Relaxed point defects in Ag2CdSnTeSe3 (Cm)

Each is one defect in a periodic cell, named by the atoms that it adds and removes. Nearby atoms may have rearranged, and its site needn't be the most stable one. Unless it was free, the lattice is the bulk crystal's, which may come from another functional.

One interstitial Sn atom (Ag12Cd6Se18Sn7Te6, charge +3, atomic moments summing to 0.7 μB), relaxed in r2SCAN+rVV10:
49
Lattice="-8.5921 4.2608 6.2677 8.7612 -4.2608 6.221 8.6766 8.5216 -0.0233" pbc="T T T"
Se 2.112 2.067 1.369
Se 6.488 6.531 1.496
Cd 6.646 4.038 2.946
Cd 2.108 -0.071 2.972
Sn 1.781 3.98 3.001
Sn 4.186 6.415 2.998
Sn 6.569 8.806 2.97
Se 4.295 8.765 4.412
Se 4.287 0.11 4.483
Se 8.679 4.433 4.524
Se -0.158 4.232 4.591
Te 8.575 0.006 4.684
Te 4.162 3.999 4.663
Te -4.504 4.167 4.72
Te 12.871 4.309 4.718
Te 8.605 8.505 4.736
Te -0.261 8.409 4.766
Ag 8.526 2.365 6.015
Ag 4.332 6.531 6.016
Ag 8.73 -2.308 6.15
Ag 0.081 10.742 6.103
Ag 4.387 -1.869 6.151
Ag 12.925 1.997 6.18
Ag -4.288 6.463 6.2
Ag 0.035 2.258 6.264
Ag 0.12 6.143 6.342
Ag 8.633 6.292 6.402
Ag 4.397 1.762 6.482
Ag 4.337 10.585 6.455
Se 6.56 -2.049 7.584
Se -2.143 6.229 7.649
Se 10.893 6.56 7.613
Se 10.639 1.972 7.734
Se 2.161 2.075 7.745
Se 6.58 2.259 7.727
Se 6.392 6.326 7.665
Se 2.277 6.46 7.688
Se 2.091 10.53 7.716
Se -2.117 2.18 7.758
Cd 6.456 0.069 9.222
Cd 2.193 4.288 9.226
Cd 10.539 4.519 9.18
Cd 6.458 8.494 9.214
Sn 2.055 0.023 9.285
Sn -2.211 4.239 9.289
Sn 6.345 4.312 9.261
Sn 2.136 8.486 9.265
Se 8.647 8.499 10.729
Se 4.324 4.231 10.813

Se in place of one Ag atom (Ag11Cd6Se19Sn6Te6, charge +3), relaxed in r2SCAN+rVV10:
48
Lattice="-8.5921 4.2608 6.2677 8.7612 -4.2608 6.221 8.6766 8.5216 -0.0233" pbc="T T T"
Se 2.111 2.248 1.398
Se 6.453 6.461 1.434
Cd 2.072 -0.069 2.941
Sn 6.255 -0.042 3.017
Cd 6.356 4.273 2.96
Sn 1.96 4.351 3.039
Sn 6.375 8.458 3.022
Se 4.219 0.13 4.531
Se 8.561 4.14 4.469
Se -0.105 4.282 4.527
Se 4.322 8.514 4.525
Te -4.486 4.159 4.73
Te 12.821 4.227 4.686
Te 4.141 4.29 4.691
Te -0.09 8.543 4.685
Te 8.566 8.491 4.679
Te 8.536 0.067 4.835
Ag 4.225 -1.934 6.09
Ag 8.725 6.136 6.136
Se 8.578 -2.288 6.211
Ag 13.07 1.97 6.215
Ag -0.005 2.275 6.166
Ag -0.047 6.279 6.236
Ag -4.252 6.465 6.212
Ag 4.26 2.079 6.305
Ag 4.325 6.552 6.302
Ag 4.4 10.423 6.303
Ag 0.045 10.779 6.265
Ag 8.705 2.397 6.372
Se 6.358 -2.151 7.645
Se 2.08 2.082 7.741
Se 10.904 2.086 7.675
Se -2.107 2.195 7.746
Se 6.457 2.258 7.684
Se 6.556 6.326 7.65
Se 2.111 6.392 7.723
Se 10.839 6.48 7.665
Se 2.195 10.519 7.698
Se -2.169 6.28 7.769
Sn 2.133 0.008 9.23
Cd 6.495 0.12 9.231
Sn 6.469 4.306 9.245
Cd 10.907 4.284 9.203
Sn 2.059 8.467 9.25
Cd 6.371 8.496 9.167
Cd 2.316 4.235 9.266
Se 8.66 8.438 10.743
Se 4.443 4.245 10.814

Se in place of one Ag atom (Ag11Cd6Se19Sn6Te6, charge +1), loosely relaxed in r2SCAN+rVV10:
48
Lattice="-8.5921 4.2608 6.2677 8.7612 -4.2608 6.221 8.6766 8.5216 -0.0233" pbc="T T T"
Se 6.408 6.523 1.495
Se 2.109 2.279 1.58
Cd 1.991 0.031 3.046
Sn 6.196 -0.036 2.991
Cd 6.356 4.313 2.983
Sn 10.612 4.271 3.018
Sn 1.957 4.317 3.123
Sn 6.269 8.578 3.064
Se 8.545 4.067 4.525
Se 4.218 -0.07 4.581
Te 8.589 0.021 4.561
Se -0.122 4.332 4.602
Se 4.213 8.495 4.58
Te 12.796 4.287 4.704
Te -0.141 8.627 4.726
Te -4.587 4.308 4.801
Te 4.176 4.297 4.757
Te 8.456 8.456 4.753
Ag 8.714 6.097 6.143
Ag 4.364 1.972 6.2
Ag 13.037 2.006 6.233
Ag 0.015 2.277 6.174
Ag 4.295 10.5 6.24
Ag -0.011 6.347 6.252
Ag 4.385 6.553 6.335
Ag -0.019 10.924 6.277
Ag 4.526 -2.004 6.358
Ag 8.638 2.185 6.373
Ag -4.31 6.606 6.353
Se 10.883 6.41 7.6
Se 2.157 2.04 7.655
Se 10.857 2.048 7.718
Se -2.173 2.228 7.669
Se 6.578 6.278 7.698
Se 2.156 6.507 7.702
Se 6.646 -2.191 7.786
Se 6.447 2.154 7.78
Se -2.147 6.311 7.786
Se 2.128 10.611 7.754
Sn 2.171 -0.053 9.137
Cd 2.335 4.258 9.112
Cd 6.209 8.526 9.058
Cd 10.842 4.264 9.205
Cd 6.42 -0.063 9.319
Sn 6.429 4.247 9.279
Se 8.607 8.432 10.492
Se 4.371 4.272 10.8
Se 0.587 1.886 11.748

Te in place of one Ag atom (Ag11Cd6Se18Sn6Te7, charge +3), loosely relaxed in r2SCAN+rVV10:
48
Lattice="-8.5921 4.2608 6.2677 8.7612 -4.2608 6.221 8.6766 8.5216 -0.0233" pbc="T T T"
Se 6.45 6.499 1.424
Se 2.172 2.272 1.485
Cd 6.374 4.282 2.928
Cd 2.093 -0.056 3.001
Sn 6.275 -0.029 3.033
Sn 1.981 4.391 3.075
Sn 6.328 8.452 3.072
Se 8.552 4.126 4.472
Se 4.251 0.126 4.565
Te 12.814 4.201 4.646
Se -0.084 4.265 4.551
Se 4.278 8.505 4.568
Te -4.517 4.182 4.735
Te 4.181 4.312 4.684
Te 8.544 8.498 4.693
Te -0.12 8.581 4.748
Te 8.536 0.005 4.858
Ag 4.283 -1.979 6.049
Ag 8.745 6.138 6.111
Ag 13.054 1.969 6.231
Ag 0.011 2.262 6.198
Ag -0.046 6.278 6.226
Ag -4.235 6.491 6.204
Te 8.6 -2.583 6.263
Ag 4.31 2.105 6.291
Ag 4.299 6.542 6.333
Ag 4.379 10.446 6.301
Ag 0.039 10.911 6.255
Ag 8.717 2.362 6.362
Se 6.56 6.283 7.606
Se 10.878 6.444 7.615
Se 6.331 -2.138 7.735
Se 2.122 2.108 7.711
Se 10.901 2.12 7.703
Se -2.123 2.231 7.722
Se 6.485 2.266 7.704
Se 2.09 6.4 7.73
Se 2.178 10.563 7.705
Se -2.155 6.278 7.766
Cd 6.264 8.485 9.031
Sn 2.186 -0.006 9.132
Cd 10.863 4.313 9.24
Sn 2.03 8.487 9.237
Cd 6.505 0.172 9.292
Cd 2.283 4.245 9.281
Sn 6.465 4.318 9.262
Se 8.628 8.34 10.479
Se 4.423 4.259 10.811

Te in place of one Ag atom (Ag11Cd6Se18Sn6Te7, charge +1), loosely relaxed in r2SCAN+rVV10:
48
Lattice="-8.5921 4.2608 6.2677 8.7612 -4.2608 6.221 8.6766 8.5216 -0.0233" pbc="T T T"
Se 6.425 6.543 1.488
Se 2.19 2.286 1.657
Sn 6.194 -0.02 2.983
Cd 6.35 4.335 2.981
Sn 10.597 4.278 3.019
Cd 1.986 0.008 3.089
Sn 6.257 8.578 3.082
Sn 1.946 4.357 3.155
Se 8.533 4.076 4.526
Se 4.228 -0.071 4.589
Te 8.568 0.075 4.562
Se -0.136 4.331 4.62
Se 4.193 8.507 4.586
Te 12.812 4.266 4.672
Te -0.153 8.597 4.732
Te -4.643 4.322 4.824
Te 4.177 4.308 4.765
Te 8.44 8.445 4.775
Ag 4.379 1.979 6.19
Ag 0.037 2.27 6.174
Ag 8.767 6.084 6.156
Ag 4.296 10.515 6.239
Ag 4.598 -2.038 6.303
Ag 13.044 2.012 6.256
Ag -0.01 6.337 6.275
Ag -4.282 6.645 6.324
Ag 4.369 6.567 6.329
Ag 0.003 10.929 6.254
Ag 8.618 2.206 6.41
Se 2.17 2.04 7.646
Se 6.579 6.241 7.647
Se 10.955 6.379 7.554
Se 10.854 2.059 7.72
Se -2.168 2.25 7.651
Se 2.155 6.514 7.704
Se 6.431 2.146 7.802
Se -2.153 6.331 7.784
Se 2.129 10.623 7.756
Se 6.62 -2.152 7.861
Cd 6.168 8.508 8.964
Sn 2.171 -0.083 9.089
Cd 2.31 4.254 9.109
Cd 10.824 4.28 9.205
Sn 6.419 4.253 9.275
Cd 6.373 -0.034 9.384
Se 8.573 8.278 10.337
Se 4.356 4.305 10.788
Te 0.628 1.799 11.829

Te in place of one Ag atom (Ag11Cd6Se18Sn6Te7, charge +2, atomic moments summing to 0.7 μB), loosely relaxed in r2SCAN+rVV10:
48
Lattice="-8.5921 4.2608 6.2677 8.7612 -4.2608 6.221 8.6766 8.5216 -0.0233" pbc="T T T"
Se 6.443 6.518 1.462
Se 2.211 2.306 1.675
Sn 6.23 -0.039 2.986
Cd 6.33 4.311 2.967
Sn 10.574 4.264 3.01
Sn 6.324 8.544 3.048
Cd 2.032 -0.007 3.085
Sn 1.938 4.39 3.169
Se 8.51 4.064 4.514
Se 4.242 8.542 4.533
Se 4.263 -0.037 4.593
Se -0.147 4.313 4.625
Te 8.589 0.03 4.652
Te 12.78 4.241 4.669
Te -0.138 8.582 4.737
Te -4.661 4.292 4.818
Te 4.17 4.367 4.777
Te 8.48 8.452 4.76
Te 9.099 -2.547 5.76
Ag 8.77 6.077 6.137
Ag 4.549 -2.048 6.243
Ag 4.366 2.026 6.166
Ag 0.042 2.263 6.187
Ag 0.021 10.924 6.236
Ag 13.046 2.004 6.26
Ag -0.011 6.322 6.277
Ag -4.288 6.632 6.296
Ag 4.379 6.657 6.327
Ag 4.297 10.482 6.253
Ag 8.63 2.235 6.411
Se 6.588 6.248 7.638
Se 10.945 6.397 7.556
Se 2.173 2.052 7.656
Se 10.858 2.072 7.721
Se -2.161 2.234 7.655
Se 2.156 6.491 7.705
Se 6.572 -2.134 7.815
Se 6.425 2.171 7.776
Se -2.16 6.307 7.777
Se 2.129 10.612 7.752
Cd 6.133 8.499 8.962
Sn 2.146 -0.07 9.084
Cd 2.316 4.255 9.136
Cd 10.824 4.291 9.2
Sn 6.438 4.264 9.273
Cd 6.396 0.028 9.368
Se 8.542 8.281 10.362
Se 4.376 4.305 10.794

Te in place of one Cd atom (Ag12Cd5Se18Sn6Te7, charge +2), loosely relaxed in r2SCAN+rVV10:
48
Lattice="-8.5921 4.2608 6.2677 8.7612 -4.2608 6.221 8.6766 8.5216 -0.0233" pbc="T T T"
Se 2.002 2.456 1.403
Se 6.474 6.452 1.45
Te 2.344 -0.008 2.796
Cd 6.376 4.241 2.948
Sn 6.381 8.522 2.926
Sn 1.936 4.455 3.053
Se -0.128 4.221 4.534
Se 8.542 4.265 4.497
Se 4.31 0.023 4.625
Te 12.835 4.31 4.629
Se 4.47 8.537 4.623
Te 8.809 8.46 4.576
Te 8.509 0.102 4.719
Te -4.534 4.246 4.746
Te 4.156 4.237 4.654
Te -0.103 8.413 4.695
Ag -0.098 10.755 6.046
Ag 8.659 -2.217 6.156
Ag 13.087 2.054 6.195
Ag -0.016 2.218 6.216
Ag 4.357 6.461 6.239
Ag -4.418 6.551 6.201
Ag 4.309 -2.028 6.324
Ag 4.265 2.082 6.342
Ag 8.715 2.396 6.314
Ag -0.04 6.161 6.302
Ag 8.743 6.176 6.253
Ag 4.2 10.539 6.325
Se 1.96 10.333 7.649
Se 6.538 -2.178 7.703
Se -2.221 2.194 7.684
Se 6.488 2.201 7.687
Se 10.906 2.187 7.683
Se -2.266 6.306 7.69
Se 2.165 6.342 7.688
Se 6.541 6.314 7.667
Se 2.085 2.038 7.75
Se 10.839 6.456 7.763
Cd 6.44 0.034 9.241
Sn -2.173 4.259 9.206
Sn 6.466 4.262 9.235
Cd 6.467 8.497 9.184
Sn 2.041 -0.001 9.3
Cd 2.208 4.205 9.29
Cd 10.991 4.297 9.327
Sn 2.019 8.328 9.295
Se 8.631 8.573 10.743
Se 4.419 4.313 10.777

Ag in place of one Se atom (Ag13Cd6Se17Sn6Te6, charge +1), loosely relaxed in r2SCAN+rVV10:
48
Lattice="-8.5921 4.2608 6.2677 8.7612 -4.2608 6.221 8.6766 8.5216 -0.0233" pbc="T T T"
Se 2.131 2.324 1.28
Se 6.476 6.482 1.478
Cd 1.807 0.168 2.674
Cd 6.443 4.188 2.867
Sn 2 4.291 2.958
Sn 6.306 8.53 3.02
Sn 5.944 0.059 3.112
Ag 3.874 -1.541 3.709
Se -0.049 4.34 4.465
Se 8.596 4.251 4.487
Te 4.213 3.98 4.597
Te 12.916 4.28 4.577
Se 4.269 8.494 4.561
Te 8.567 8.481 4.634
Te 8.299 0.052 4.668
Te -4.49 4.246 4.769
Te -0.164 8.537 4.81
Ag 0.055 2.306 6.034
Ag 4.384 6.32 6.033
Ag 8.678 -2.217 6.119
Ag 13.107 1.953 6.246
Ag 8.822 2.252 6.177
Ag 8.588 6.221 6.216
Ag -4.172 6.619 6.168
Ag 0.095 6.205 6.302
Ag 4.601 10.479 6.268
Ag 0.099 10.827 6.342
Ag 12.964 6.268 6.469
Ag 4.342 2.334 6.781
Se 6.558 -2.189 7.712
Se 10.922 2.132 7.704
Se -1.966 2.319 7.73
Se -2.12 6.249 7.692
Se 6.443 6.319 7.69
Se 2.275 6.375 7.69
Se 10.733 6.487 7.71
Se 2.32 10.522 7.733
Se 2.027 2.029 7.761
Se 6.674 2.254 7.761
Cd 6.636 8.597 9.067
Cd 6.462 0.021 9.228
Sn 2.037 8.398 9.238
Sn 2.077 -0.006 9.327
Cd 1.968 4.235 9.302
Sn 6.423 4.318 9.308
Cd 10.807 4.298 9.273
Se 4.28 4.341 10.719
Se 8.682 8.482 10.795

Ag in place of one Se atom (Ag13Cd6Se17Sn6Te6, charge -3), loosely relaxed in r2SCAN+rVV10:
48
Lattice="-8.5921 4.2608 6.2677 8.7612 -4.2608 6.221 8.6766 8.5216 -0.0233" pbc="T T T"
Ag 1.856 2.849 0.543
Se 6.382 6.506 1.477
Cd 2.025 0.579 2.073
Sn 1.832 4.339 2.817
Cd 6.334 4.342 3.085
Sn 6.363 8.546 3.062
Sn 6.299 -0.011 3.204
Se 4.037 -0.016 4.343
Te 0.135 0.133 4.371
Se 8.655 4.223 4.482
Te -4.384 4.058 4.563
Te 13.01 4.213 4.632
Se -0.083 4.452 4.645
Se 4.33 8.51 4.616
Te 4.025 4.297 4.656
Te -0.359 8.547 4.68
Te 8.543 -0.052 4.869
Ag 8.953 6.409 5.912
Ag 8.283 -2.654 6.031
Ag 4.396 -1.9 6.14
Ag 4.426 1.92 6.085
Ag 0.047 2.266 6.098
Ag 12.923 1.932 6.186
Ag 4.455 6.46 6.347
Ag 8.772 2.361 6.357
Ag 0.018 6.418 6.385
Ag 4.395 10.437 6.398
Ag 0.071 10.644 6.401
Ag -4.387 5.767 6.704
Se 6.807 6.464 7.415
Se 6.487 2.325 7.646
Se 2.203 2.15 7.676
Se 10.922 6.534 7.669
Se 6.482 -2.147 7.772
Se -2.057 2.319 7.758
Se 10.895 2.438 7.841
Se 2.237 6.323 7.786
Se 2.232 10.586 7.839
Se -2.156 6.303 7.916
Cd 6.553 8.499 9.013
Sn 2.149 0.088 9.191
Cd 6.659 0.22 9.171
Sn 5.983 4.533 9.222
Sn 2.157 8.461 9.261
Cd 2.285 4.197 9.433
Cd 10.766 4.508 9.438
Se 8.743 8.249 10.617
Se 3.912 3.832 11.465

Ag in place of one Te atom (Ag13Cd6Se18Sn6Te5, charge +1), relaxed in r2SCAN+rVV10:
48
Lattice="-8.5921 4.2608 6.2677 8.7612 -4.2608 6.221 8.6766 8.5216 -0.0233" pbc="T T T"
Se 2.016 2.223 1.439
Se 6.348 6.571 1.549
Cd 2.668 -0.003 2.618
Cd 6.384 4.301 2.894
Sn 1.999 4.252 3.045
Sn 6.529 8.513 3.31
Se 4.144 8.553 4.393
Se 4.44 -0.087 4.509
Se -0.098 4.113 4.512
Se 8.58 4.42 4.451
Te 8.654 -0.014 4.658
Te 4.199 4.244 4.698
Te 12.827 4.224 4.724
Te -4.486 4.318 4.707
Te -0.136 8.551 4.664
Ag 7.284 8.536 5.91
Ag 8.621 2.372 6.064
Ag -0.011 6.189 6.106
Ag 4.237 6.62 6.106
Ag 4.274 10.489 6.119
Ag 4.395 1.938 6.18
Ag 8.55 -2.269 6.252
Ag 4.396 -2.048 6.29
Ag 12.972 1.958 6.304
Ag -4.353 6.599 6.279
Ag -0.146 10.788 6.298
Ag -0.015 2.481 6.51
Ag 8.592 6.037 6.462
Se 10.726 1.989 7.646
Se 10.82 6.542 7.61
Se 2.217 2.019 7.665
Se -2.276 2.102 7.72
Se 6.532 2.199 7.665
Se -2.143 6.314 7.672
Se 6.35 6.394 7.693
Se 2.102 6.497 7.678
Se 2.099 10.564 7.663
Se 6.483 -2.302 7.814
Cd 2.263 4.275 9.149
Cd 10.78 4.258 9.062
Cd 6.479 -0.035 9.158
Sn 6.439 4.235 9.231
Sn -2.092 4.278 9.237
Sn 2.066 0.006 9.276
Sn 2.097 8.531 9.259
Cd 6.511 8.5 9.363
Se 4.391 4.308 10.748
Se 8.712 8.518 10.805

Ag in place of one Te atom (Ag13Cd6Se18Sn6Te5, charge -1), loosely relaxed in r2SCAN+rVV10:
48
Lattice="-8.5921 4.2608 6.2677 8.7612 -4.2608 6.221 8.6766 8.5216 -0.0233" pbc="T T T"
Se 6.379 6.588 1.329
Se 1.898 2.187 1.523
Cd 2.535 0.018 2.85
Cd 6.319 4.503 2.944
Sn 10.66 4.324 3.033
Sn 1.941 4.245 3.093
Sn 6.666 8.538 3.053
Se 4.225 8.552 4.126
Te 8.467 0.161 4.547
Se 8.559 4.644 4.5
Te -0.057 8.457 4.621
Se 4.261 0.155 4.719
Se -0.079 4.049 4.682
Te 12.822 4.123 4.744
Te 4.135 4.517 4.758
Te -4.469 4.186 4.886
Ag 7.067 8.408 5.73
Ag 8.56 -2.1 6.039
Ag 4.522 -2.042 6.046
Ag 8.455 2.514 5.965
Ag 4.384 10.189 6.15
Ag 4.525 2.272 6.217
Ag -0.106 6.177 6.238
Ag 4.298 7.009 6.196
Ag 12.896 1.787 6.317
Ag 0.237 1.992 6.291
Ag 0.016 10.663 6.256
Ag -4.425 6.482 6.425
Ag 8.727 6.235 6.572
Se -2.047 1.715 7.553
Se 10.615 1.907 7.595
Se 10.995 6.592 7.644
Se 6.524 -2.18 7.701
Se 6.375 6.201 7.738
Se 2.121 6.574 7.687
Se 2.219 10.612 7.7
Se 2.331 2.057 7.769
Se 6.578 2.077 7.794
Se -2.205 6.587 7.774
Cd 10.771 4.228 8.91
Sn -2.391 4.242 9.046
Cd 2.115 4.332 9.188
Cd 6.49 -0.12 9.328
Sn 6.391 4.127 9.314
Cd 6.535 8.349 9.349
Sn 2.143 0.028 9.353
Se 4.291 4.147 10.77
Se 8.743 8.493 10.836

Ag in place of one Te atom (Ag13Cd6Se18Sn6Te5, charge -3), relaxed in r2SCAN+rVV10:
48
Lattice="-8.5921 4.2608 6.2677 8.7612 -4.2608 6.221 8.6766 8.5216 -0.0233" pbc="T T T"
Se 6.303 6.474 1.363
Se 1.98 2.103 1.637
Cd 6.402 4.375 2.926
Sn 2.013 4.303 2.964
Sn 6.371 8.415 3.2
Cd 1.475 0.466 3.81
Se 4.183 -0.015 4.286
Te 13.012 4.23 4.515
Se -0.033 4.255 4.526
Se 8.663 4.304 4.456
Se 4.044 8.584 4.508
Te -0.398 8.587 4.561
Te 8.484 -0.03 4.68
Te -4.426 4.22 4.738
Te 4.189 4.201 4.704
Ag 8.081 8.19 5.277
Ag 4.597 -1.918 5.988
Ag 12.988 1.905 6.006
Ag 0.399 2.107 5.961
Ag 4.52 1.783 6.141
Ag 0.076 6.367 6.113
Ag 4.316 6.56 6.144
Ag 8.665 -2.333 6.227
Ag 8.585 2.314 6.214
Ag 0.067 10.667 6.345
Ag 4.219 10.474 6.353
Ag 9.118 5.869 6.461
Ag -4.376 6.324 6.55
Se 6.766 6.887 7.06
Se -2.028 2.331 7.499
Se 10.832 2.09 7.633
Se 6.495 -2.319 7.732
Se 2.321 2.08 7.73
Se -2.058 6.389 7.733
Se 2.193 6.442 7.712
Se 11.201 6.478 7.735
Se 6.494 2.159 7.778
Se 2.126 10.821 7.948
Sn 6.01 4.54 9.038
Cd 6.679 8.643 8.999
Cd 6.53 -0.084 9.134
Sn -2.249 4.275 9.188
Cd 10.658 4.265 9.239
Sn 2.149 8.594 9.173
Sn 2.16 0.023 9.268
Cd 2.176 4.264 9.322
Se 8.745 8.449 10.724
Se 4.18 3.962 10.969

Ag in place of one Te atom (Ag13Cd6Se18Sn6Te5, charge -2, atomic moments summing to 0.7 μB), relaxed in r2SCAN+rVV10:
48
Lattice="-8.5921 4.2608 6.2677 8.7612 -4.2608 6.221 8.6766 8.5216 -0.0233" pbc="T T T"
Se 6.308 6.489 1.401
Se 1.989 2.119 1.621
Sn 2.02 4.298 2.986
Cd 6.411 4.37 2.964
Sn 6.426 8.48 3.112
Cd 1.482 0.383 3.656
Se 4.156 0.009 4.359
Se -0.048 4.228 4.521
Te 13.007 4.206 4.519
Se 8.671 4.265 4.462
Se 4.179 8.61 4.477
Te -0.334 8.562 4.583
Te 8.47 -0.028 4.651
Te -4.452 4.209 4.744
Te 4.187 4.222 4.723
Ag 8.093 8.175 5.212
Ag 4.538 -1.963 5.992
Ag 12.963 1.892 6.032
Ag 0.332 2.135 5.995
Ag 0.05 6.335 6.136
Ag 8.677 -2.314 6.216
Ag 4.498 1.837 6.191
Ag 8.622 2.273 6.232
Ag 4.326 6.593 6.153
Ag 4.227 10.467 6.369
Ag 0.046 10.665 6.358
Ag 9.073 5.839 6.452
Ag -4.377 6.345 6.502
Se 6.78 6.947 7.051
Se -2.066 2.358 7.541
Se 6.501 -2.278 7.707
Se 2.265 2.024 7.705
Se 10.852 2.088 7.66
Se -2.089 6.409 7.737
Se 2.197 6.439 7.698
Se 11.158 6.469 7.715
Se 6.513 2.157 7.773
Se 2.126 10.796 7.944
Sn 6.087 4.546 9.02
Cd 6.676 8.665 9.026
Cd 6.505 -0.059 9.162
Sn -2.295 4.313 9.205
Sn 2.15 8.57 9.18
Sn 2.132 -0.011 9.286
Cd 2.184 4.246 9.298
Cd 10.729 4.268 9.257
Se 8.731 8.442 10.752
Se 4.22 3.98 10.929

Ag in place of one Sn atom (Ag13Cd6Se18Sn5Te6, charge -3), loosely relaxed in r2SCAN+rVV10:
48
Lattice="-8.5921 4.2608 6.2677 8.7612 -4.2608 6.221 8.6766 8.5216 -0.0233" pbc="T T T"
Se 2.107 2.155 1.502
Se 6.406 6.465 1.476
Cd 6.448 4.146 2.87
Sn 2.025 4.23 3.016
Sn 10.673 4.261 2.999
Sn 6.338 8.532 3.006
Cd 2.29 -0.029 3.095
Se -0.035 4.248 4.548
Se 8.607 4.266 4.513
Se 4.255 8.515 4.504
Se 4.314 -0.007 4.639
Te 8.571 8.514 4.597
Te 8.425 -0.001 4.69
Te -4.507 4.268 4.726
Te 4.229 4.261 4.682
Te 12.884 4.256 4.65
Te -0.127 8.524 4.683
Ag 8.726 -2.204 6.216
Ag 4.309 -1.983 6.249
Ag 4.298 1.969 6.248
Ag 13.031 1.969 6.193
Ag 8.703 2.221 6.189
Ag 8.638 6.278 6.211
Ag 4.326 6.54 6.234
Ag 4.353 10.486 6.247
Ag -0.023 2.215 6.265
Ag -0.024 6.255 6.272
Ag -4.304 6.596 6.266
Ag -0.009 10.798 6.253
Se -2.188 2.168 7.649
Se 6.503 -2.206 7.686
Se 10.86 2.047 7.696
Se 6.509 2.201 7.686
Se -2.183 6.326 7.661
Se 6.485 6.312 7.721
Se 2.164 6.457 7.731
Se 10.797 6.469 7.704
Se 2.155 10.582 7.721
Se 2.144 2.106 7.759
Cd 6.525 8.624 9.122
Cd 6.52 -0.003 9.226
Ag -2.304 4.24 9.216
Sn 6.418 4.244 9.25
Cd 10.85 4.256 9.186
Sn 2.057 0.026 9.27
Cd 2.013 4.286 9.361
Se 4.334 4.272 10.717
Se 8.675 8.532 10.774

Ag in place of one Sn atom (Ag13Cd6Se18Sn5Te6, charge -2, atomic moments summing to 0.7 μB), relaxed in r2SCAN+rVV10:
48
Lattice="-8.5921 4.2608 6.2677 8.7612 -4.2608 6.221 8.6766 8.5216 -0.0233" pbc="T T T"
Se 2.126 2.168 1.484
Se 6.418 6.456 1.468
Cd 6.449 4.154 2.887
Sn 2.02 4.237 3.018
Sn 10.679 4.26 3.003
Sn 6.36 8.518 3
Cd 2.304 -0.021 3.075
Se -0.039 4.252 4.544
Se 8.612 4.252 4.515
Se 4.28 8.497 4.501
Se 4.349 0.003 4.648
Te 8.6 8.5 4.602
Te 8.397 -0.009 4.695
Te -4.496 4.264 4.718
Te 4.22 4.257 4.676
Te 12.886 4.268 4.653
Te -0.14 8.54 4.676
Ag 8.732 -2.21 6.233
Ag 13.036 1.987 6.202
Ag -0.053 2.214 6.247
Ag 8.699 2.213 6.205
Ag 8.627 6.26 6.211
Ag 4.311 6.527 6.246
Ag -4.292 6.595 6.245
Ag 4.36 10.474 6.232
Ag 4.301 -1.971 6.266
Ag 4.286 1.972 6.274
Ag -0.042 6.266 6.256
Ag 0.007 10.806 6.264
Se 6.504 -2.218 7.687
Se 10.854 2.046 7.684
Se 2.112 2.096 7.744
Se -2.191 2.173 7.669
Se 6.497 2.213 7.693
Se -2.188 6.326 7.672
Se 6.478 6.32 7.714
Se 2.137 6.46 7.724
Se 10.79 6.468 7.701
Se 2.18 10.579 7.719
Cd 6.532 8.614 9.14
Cd 6.523 -0.005 9.219
Ag -2.308 4.244 9.219
Sn 6.403 4.26 9.247
Cd 10.856 4.255 9.193
Sn 2.068 0.02 9.268
Cd 2.011 4.281 9.335
Se 4.317 4.289 10.727
Se 8.691 8.533 10.773

Cd in place of one Se atom (Ag12Cd7Se17Sn6Te6, charge +2), loosely relaxed in r2SCAN+rVV10:
48
Lattice="-8.5921 4.2608 6.2677 8.7612 -4.2608 6.221 8.6766 8.5216 -0.0233" pbc="T T T"
Se 2.161 2.343 1.252
Se 6.503 6.5 1.487
Cd 1.409 0.19 2.436
Cd 6.415 4.207 2.866
Sn 6.152 0.055 3.011
Sn 1.996 4.297 2.954
Sn 6.245 8.519 3.058
Cd 3.942 -1.441 3.752
Se -0.058 4.363 4.446
Se 8.573 4.216 4.481
Te 4.201 3.917 4.586
Te 12.915 4.31 4.568
Se 4.213 8.468 4.592
Te 8.517 8.455 4.648
Te 8.351 0.042 4.716
Te -4.491 4.235 4.763
Te -0.171 8.588 4.851
Ag 0.117 2.309 5.962
Ag 4.39 6.25 5.992
Ag -4.162 6.607 6.115
Ag 8.673 -2.255 6.164
Ag 8.838 2.265 6.217
Ag 8.545 6.17 6.205
Ag 4.633 10.476 6.237
Ag 13.131 1.965 6.274
Ag 0.145 6.236 6.261
Ag 0.156 10.874 6.397
Ag 12.923 6.161 6.598
Ag 4.338 2.353 6.841
Se -2.094 6.277 7.642
Se 6.548 -2.204 7.737
Se 10.944 2.15 7.715
Se -1.915 2.272 7.684
Se 6.417 6.315 7.689
Se 2.297 6.367 7.688
Se 10.668 6.49 7.716
Se 2.01 2.037 7.766
Se 6.683 2.278 7.776
Se 2.39 10.553 7.792
Cd 6.673 8.561 9.066
Cd 6.451 0.036 9.218
Sn 2.006 8.367 9.237
Sn 2.075 0.001 9.327
Cd 2.007 4.23 9.314
Sn 6.435 4.334 9.328
Cd 10.765 4.305 9.289
Se 4.294 4.38 10.74
Se 8.686 8.48 10.807
